Relaxed structures: Fd-3m TiW(110) [bcc (110)] on P42/mnm MgF2(110)

2 cells of TiW(110) on 3 of MgF2(110), with [001] along [1-10]; the film is strained by +2.3% and +1.2% in the plane and −2.0% along its normal. The learned potential PET-MAD placed the film on the substrate, for up to three pairs of terminations. DFT then relaxed up to 6 Å on each side of the interface, with the rest of the substrate held and the rest of the film rigid, and the same atoms of each slab alone.

The interface (72 F, 36 Mg, 24 Ti and 24 W atoms), relaxed in r2SCAN+rVV10:
156
Lattice="0 6.4861 0 -9.08 0 0 0 0 44.8" pbc="T T F"
F -6.056 0.006 6.537
F -3.029 0.006 6.537
F -0.003 0.006 6.537
Mg -7.568 0.001 7.688
Mg -4.542 0.001 7.688
Mg -1.515 0.001 7.688
F -7.565 2.018 7.735
F -4.538 2.018 7.735
F -1.512 2.018 7.735
F -7.565 4.469 7.724
F -4.538 4.469 7.724
F -1.511 4.469 7.724
Mg -9.078 3.244 7.942
Mg -6.052 3.244 7.942
Mg -3.025 3.244 7.942
F -6.055 6.482 9.094
F -3.029 6.482 9.094
F -0.002 6.482 9.094
F -6.053 3.248 9.85
F -3.027 3.248 9.85
F 0 3.248 9.85
Mg -6.053 0 11.066
Mg -3.026 0 11.066
Mg 0 0 11.066
F -7.566 1.288 11.099
F -4.54 1.288 11.099
F -1.513 1.288 11.099
Mg -7.567 3.245 11.147
Mg -4.54 3.245 11.147
Mg -1.513 3.245 11.147
F -7.566 5.201 11.104
F -4.539 5.201 11.104
F -1.513 5.201 11.104
F -6.053 3.243 12.397
F -3.027 3.243 12.397
F 0 3.243 12.397
F -6.053 0 13.081
F -3.027 0 13.081
F 0 0 13.081
Mg -7.567 0 14.361
Mg -4.54 0 14.361
Mg -1.513 0 14.361
F -7.567 1.963 14.361
F -4.54 1.963 14.361
F -1.513 1.963 14.361
Mg -6.053 3.243 14.361
Mg -3.027 3.243 14.361
Mg 0 3.243 14.361
F -7.567 4.523 14.361
F -4.54 4.523 14.361
F -1.513 4.523 14.361
F -6.053 0 15.64
F -3.027 0 15.64
F 0 0 15.64
F -6.053 3.243 16.324
F -3.027 3.243 16.324
F 0 3.243 16.324
Mg -6.053 0 17.604
Mg -3.027 0 17.604
Mg 0 0 17.604
F -7.567 1.28 17.604
F -4.54 1.28 17.604
F -1.513 1.28 17.604
Mg -7.567 3.243 17.604
Mg -4.54 3.243 17.604
Mg -1.513 3.243 17.604
F -7.567 5.206 17.604
F -4.54 5.206 17.604
F -1.513 5.206 17.604
F -6.053 3.243 18.883
F -3.027 3.243 18.883
F 0 3.243 18.883
F -6.053 0 19.567
F -3.027 0 19.567
F 0 0 19.567
F -4.542 1.964 20.846
F -1.512 1.966 20.85
Mg -6.053 3.245 20.822
Mg -3.028 3.242 20.822
Mg -0.001 3.244 20.823
F -4.539 4.524 20.847
Mg -7.569 0 20.889
Mg -4.54 0.001 20.887
Mg -1.512 0.001 20.888
F -7.568 1.966 20.857
F -7.569 4.521 20.852
F -1.514 4.522 20.854
F -3.025 0.012 22.181
F -0.001 0.002 22.184
F -6.056 6.484 22.179
F -6.05 3.238 22.78
F -3.031 3.247 22.778
F -0.005 3.241 22.79
F -7.575 1.259 24.044
Mg -7.566 3.193 23.994
Mg -4.544 3.254 24.017
Mg -1.516 3.288 24.005
F -4.536 1.301 24.084
F -1.511 1.333 24.115
F -7.569 5.149 24.102
F -4.554 5.204 24.068
F -1.502 5.225 24.055
Mg -3.026 0.013 24.225
Mg -9.078 6.484 24.25
Mg -6.06 6.478 24.226
F -3.018 3.392 25.315
F -6.088 3.124 25.351
F -9.06 3.222 25.409
Ti -5.619 2.281 27.203
Ti -0.899 2.274 27.185
Ti -7.896 4.159 27.172
Ti -3.25 4.15 27.21
W -7.806 0.652 27.458
W -3.294 0.672 27.513
W -5.529 5.752 27.493
W -1.042 5.76 27.462
Ti -5.557 0.786 29.527
Ti -1.007 0.792 29.515
W -7.825 2.407 29.455
W -3.283 2.428 29.469
W -5.554 4 29.462
W -1.012 4.011 29.456
Ti -7.828 5.622 29.513
Ti -3.282 5.634 29.536
W -7.824 0.8 31.689
W -3.283 0.805 31.703
Ti -5.564 2.416 31.669
Ti -1.005 2.418 31.669
Ti -7.83 4.001 31.67
Ti -3.279 4.003 31.672
W -5.556 5.617 31.7
W -1.014 5.619 31.692
Ti -5.555 0.776 33.86
Ti -1.015 0.776 33.86
W -7.825 2.396 33.86
W -3.285 2.396 33.86
W -5.555 4.024 33.86
W -1.015 4.024 33.86
Ti -7.825 5.644 33.86
Ti -3.285 5.644 33.86
Ti -5.557 2.403 36.046
Ti -1.017 2.403 36.046
Ti -7.827 4.014 36.047
Ti -3.287 4.014 36.047
W -7.824 0.773 36.089
W -3.284 0.773 36.089
W -5.556 5.644 36.089
W -1.016 5.644 36.089
W -7.821 2.41 38.112
W -3.281 2.41 38.112
W -5.556 4.002 38.108
W -1.016 4.002 38.108
Ti -5.553 0.807 38.273
Ti -1.013 0.807 38.273
Ti -7.822 5.61 38.275
Ti -3.282 5.61 38.275

The strained slab of Fd-3m TiW(110) [bcc (110)] alone (24 Ti and 24 W atoms), relaxed in r2SCAN+rVV10:
48
Lattice="0 6.4861 0 -9.08 0 0 0 0 25.6" pbc="T T F"
Ti -5.558 2.34 7.321
Ti -1.018 2.34 7.321
Ti -7.828 4.097 7.322
Ti -3.288 4.097 7.322
W -7.828 0.732 7.499
W -3.288 0.732 7.499
W -5.558 5.705 7.498
W -1.018 5.704 7.498
Ti -5.558 0.78 9.549
Ti -1.018 0.78 9.549
W -7.828 2.406 9.493
W -3.288 2.406 9.493
W -5.558 4.031 9.493
W -1.018 4.031 9.493
Ti -7.828 5.658 9.55
Ti -3.288 5.658 9.55
W -7.828 0.806 11.73
W -3.288 0.806 11.73
Ti -5.558 2.422 11.703
Ti -1.018 2.422 11.703
Ti -7.828 4.016 11.702
Ti -3.288 4.016 11.702
W -5.558 5.632 11.73
W -1.018 5.632 11.73
Ti -5.558 0.786 13.895
Ti -1.018 0.786 13.895
W -7.828 2.405 13.895
W -3.288 2.405 13.895
W -5.558 4.033 13.895
W -1.018 4.033 13.895
Ti -7.828 5.653 13.894
Ti -3.288 5.653 13.894
W -7.827 0.782 16.123
W -3.288 0.782 16.123
Ti -5.56 2.412 16.08
Ti -1.02 2.412 16.08
Ti -7.83 4.023 16.082
Ti -3.29 4.023 16.082
W -5.559 5.653 16.123
W -1.019 5.653 16.123
W -7.824 2.419 18.147
W -3.284 2.419 18.147
W -5.559 4.012 18.143
W -1.019 4.012 18.143
Ti -5.556 0.817 18.307
Ti -1.016 0.817 18.307
Ti -7.825 5.619 18.31
Ti -3.285 5.619 18.31
